Relaxed structures: Pm-3m TbMg(110) on R-3 La4Ti3O12(10-14)

3 cells of TbMg(110) on 1 of La4Ti3O12(10-14), with [1-10] along [1-210]; the film is strained by +3.6% and −5.0% in the plane and +1.9% along its normal. The learned potential PET-MAD placed the film on the substrate, for up to three pairs of terminations. DFT then relaxed up to 6 Å on each side of the interface, with the rest of the substrate held and the rest of the film rigid, and the same atoms of each slab alone.

The interface (20 La, 15 Mg, 60 O, 15 Tb and 15 Ti atoms), relaxed in r2SCAN+rVV10:
125
Lattice="5.5496 0 0 0 10.8004 0 0 0 46.08" pbc="T T F"
O 0.248 5.388 6.751
O 3.5 6.895 7.031
La 2.282 4.884 7.421
Ti 5.168 6.651 7.904
O 5.436 8.558 8.303
O 1.618 10.687 8.319
La 2.636 8.349 8.638
O 1.369 6.355 8.915
O 1.364 3.321 8.98
Ti 0.116 10.243 9.245
O 3.977 3.527 9.326
O 4.219 6.295 9.447
La 2.8 1.381 9.814
O 5.262 1.198 9.89
O 3.785 9.83 10.119
Ti 0.017 3.215 10.181
O 1.006 9.719 10.723
La 2.8 4.988 10.961
O 2.484 7.593 11.066
O 0.377 4.798 11.172
La 0.034 7.266 11.22
O 1.51 2.439 11.541
O 4.235 2.857 11.924
Ti 2.813 9.216 11.857
O 3.073 0.432 12.365
La 5.547 0.335 12.474
O 4.377 8.87 12.738
O 4.01 6.045 12.786
Ti 2.775 2.246 13.017
O 1.539 9.247 13.249
O 1.173 6.421 13.296
La 0 4.16 13.597
O 2.454 4.064 13.665
O 1.229 1.687 14.079
Ti 2.775 6.063 14.184
O 4.001 2.016 14.525
La 0 7.913 14.811
O 5.183 10.452 14.884
O 3.141 7.691 15.019
La 2.775 10.23 15.093
O 4.324 5.327 15.378
Ti 0 1.28 15.719
O 1.546 5.656 15.825
O 0.32 3.279 16.238
La 2.775 3.184 16.306
O 1.602 0.922 16.607
O 1.236 8.897 16.654
Ti 0 5.097 16.886
O 4.314 1.298 17.118
O 3.948 9.273 17.165
O 5.229 6.916 17.534
La 2.775 7.011 17.466
O 4.004 4.538 17.947
Ti 0 8.914 18.053
O 1.226 4.868 18.394
La 2.775 10.764 18.679
O 2.409 2.503 18.753
O 0.366 10.543 18.888
La 0 2.282 18.961
O 1.549 8.179 19.247
Ti 2.775 4.132 19.588
O 4.321 8.508 19.693
O 3.095 6.13 20.107
La 0 6.035 20.175
O 4.01 0.948 20.523
O 4.377 3.773 20.476
Ti 2.775 7.949 20.755
O 1.534 4.155 20.995
O 1.156 1.306 21.091
La 5.537 9.876 21.326
O 2.459 9.76 21.477
Ti 2.772 0.95 21.939
O 1.293 7.316 21.879
O 4.059 7.727 22.232
La 5.544 2.862 22.536
O 5.18 5.34 22.63
O 3.134 2.599 22.709
La 2.772 5.185 22.744
O 4.317 0.265 23.252
Ti 5.545 7.031 23.385
O 1.618 0.513 23.676
La 2.814 8.943 24.021
O 0.328 8.971 23.967
O 1.38 3.812 24.408
O 1.52 6.775 24.536
Ti 0.028 10.756 24.709
O 4.065 4.016 24.777
O 4.215 7.052 24.798
La 2.841 1.947 25.148
O 5.401 1.73 25.507
Ti 0.065 3.809 25.767
O 4.355 9.935 25.974
La 2.811 5.532 26.096
Tb 0.021 7.937 26.337
O 0.087 5.529 26.588
O 1.473 3.251 27.14
Mg 2.935 9.969 27.569
Tb 0.249 1.363 27.795
Mg 3.049 3.071 28.446
Tb 0.268 4.818 28.662
Mg 2.898 7.084 28.783
Mg 0.782 10.269 30.879
Tb 3.526 1.273 30.997
Mg 0.727 2.929 31.093
Tb 3.395 4.93 31.15
Mg 0.753 6.895 31.073
Tb 3.583 8.606 31.285
Tb 0.621 1.316 33.852
Mg 3.395 3.116 33.852
Tb 0.621 4.916 33.852
Mg 3.395 6.716 33.852
Tb 0.621 8.516 33.852
Mg 3.395 10.316 33.852
Mg 0.63 3.116 36.519
Mg 0.63 6.716 36.519
Mg 0.63 10.316 36.519
Tb 3.402 1.317 36.646
Tb 3.402 4.917 36.646
Tb 3.402 8.517 36.646
Tb 0.631 1.316 39.176
Tb 0.631 4.916 39.176
Tb 0.631 8.516 39.176
Mg 3.407 3.117 39.402
Mg 3.407 6.718 39.402
Mg 3.407 10.318 39.402

The strained slab of Pm-3m TbMg(110) alone (15 Mg and 15 Tb atoms), relaxed in r2SCAN+rVV10:
30
Lattice="5.5496 0 0 0 10.8004 0 0 0 25.6" pbc="T T F"
Mg 3.463 3.025 7.167
Mg 3.463 6.625 7.167
Mg 3.463 10.225 7.167
Tb 0.688 1.224 7.588
Tb 0.688 4.825 7.588
Tb 0.688 8.425 7.588
Tb 3.463 1.224 9.952
Tb 3.463 4.825 9.952
Tb 3.463 8.425 9.952
Mg 0.688 3.024 10.185
Mg 0.688 6.625 10.185
Mg 0.688 10.225 10.185
Tb 0.682 1.224 12.802
Mg 3.457 3.024 12.802
Tb 0.682 4.824 12.802
Mg 3.457 6.624 12.802
Tb 0.682 8.424 12.802
Mg 3.457 10.225 12.802
Mg 0.691 3.024 15.469
Mg 0.691 6.624 15.469
Mg 0.691 10.225 15.469
Tb 3.463 1.225 15.596
Tb 3.463 4.825 15.596
Tb 3.463 8.425 15.596
Tb 0.693 1.224 18.126
Tb 0.693 4.824 18.126
Tb 0.693 8.425 18.126
Mg 3.468 3.026 18.351
Mg 3.468 6.626 18.351
Mg 3.468 10.226 18.351

The interface (20 La, 15 Mg, 60 O, 15 Tb and 15 Ti atoms), relaxed in r2SCAN+rVV10:
125
Lattice="5.5496 0 0 0 10.8004 0 0 0 46.08" pbc="T T F"
O 5.124 5.248 6.592
La 5.199 3.057 7.087
O 4.414 0.734 7.62
O 5.278 8.518 7.739
Ti 5.392 6.598 7.779
O 1.58 10.659 7.914
La 2.609 8.466 8.445
O 1.194 3.181 8.619
O 1.391 6.423 8.649
Ti 5.471 10.429 8.619
O 4.096 3.354 9.035
O 4.173 6.457 9.085
La 2.748 1.23 9.471
O 0.038 1.12 9.92
O 3.855 9.797 9.853
Ti 0.077 3.112 10.195
O 1.105 9.56 10.301
La 2.774 5.04 10.428
O 0.352 4.849 10.826
O 2.547 7.534 10.812
La 0.008 7.34 11.015
O 1.744 2.701 11.202
Ti 2.744 9.196 11.543
O 4.412 2.777 11.705
O 2.99 0.451 12.002
La 5.545 0.202 12.139
O 4.01 6.045 12.511
O 4.377 8.87 12.464
Ti 2.775 2.246 12.743
O 1.173 6.421 13.022
O 1.539 9.247 12.975
La 0 4.16 13.322
O 2.454 4.064 13.39
O 1.229 1.687 13.804
Ti 2.775 6.063 13.91
O 4.001 2.016 14.251
La 0 7.913 14.536
O 5.183 10.452 14.61
O 3.141 7.691 14.745
La 2.775 10.23 14.818
O 4.324 5.327 15.104
Ti 0 1.28 15.445
O 1.546 5.656 15.55
La 2.775 3.184 16.032
O 0.32 3.279 15.964
O 1.602 0.922 16.332
O 1.236 8.897 16.38
Ti 0 5.097 16.612
O 4.314 1.298 16.843
O 3.948 9.273 16.891
La 2.775 7.011 17.191
O 5.229 6.916 17.259
O 4.004 4.538 17.673
Ti 0 8.914 17.779
O 1.226 4.868 18.119
La 2.775 10.764 18.405
O 2.409 2.503 18.479
O 0.366 10.543 18.613
La 0 2.282 18.687
O 1.549 8.179 18.972
Ti 2.775 4.132 19.313
O 4.321 8.508 19.419
O 3.095 6.13 19.833
La 0 6.035 19.901
O 4.01 0.948 20.249
O 4.377 3.773 20.201
Ti 2.775 7.949 20.48
O 1.548 4.171 20.726
O 1.138 1.304 20.803
La 5.534 9.876 21.012
O 2.454 9.784 21.159
Ti 2.732 0.952 21.635
O 1.266 7.44 21.629
O 4.118 7.891 21.926
La 5.507 2.894 22.219
O 5.139 5.319 22.345
O 3.044 2.545 22.459
O 4.341 0.311 22.963
Ti 5.467 6.971 23.036
La 2.743 5.071 23.074
O 1.535 0.37 23.424
La 2.701 8.842 23.663
O 0.259 8.941 23.983
O 1.279 3.58 24.245
O 1.37 6.682 24.207
O 4.088 6.882 24.336
Ti 5.384 10.717 24.422
O 4.076 3.689 24.579
La 2.757 1.775 24.905
O 0.042 1.476 25.538
O 3.761 10.125 25.453
Ti 0.016 3.652 25.622
La 5.547 7.489 26.04
O 0.11 5.235 26.535
O 0.901 9.832 27.109
Mg 2.957 9.891 27.366
Tb 0.286 1.136 27.786
Mg 3.037 3.039 28.192
Mg 3.027 6.649 28.51
Tb 0.304 4.729 28.631
Tb 0.378 8.674 28.933
Tb 3.226 0.971 30.695
Mg 0.424 2.74 31.161
Tb 3.167 4.671 31.16
Tb 3.188 8.359 31.241
Mg 0.442 6.527 31.337
Mg 0.461 10.279 31.422
Tb 0.017 1.134 33.953
Mg 2.792 2.934 33.953
Tb 0.017 4.734 33.953
Mg 2.792 6.534 33.953
Tb 0.017 8.334 33.953
Mg 2.792 10.134 33.953
Mg 0.027 2.934 36.62
Mg 0.027 6.534 36.62
Mg 0.027 10.134 36.62
Tb 2.798 1.135 36.747
Tb 2.798 4.735 36.747
Tb 2.798 8.335 36.747
Tb 0.028 1.134 39.278
Tb 0.028 4.734 39.278
Tb 0.028 8.334 39.278
Mg 2.803 2.935 39.503
Mg 2.803 6.535 39.503
Mg 2.803 10.136 39.503
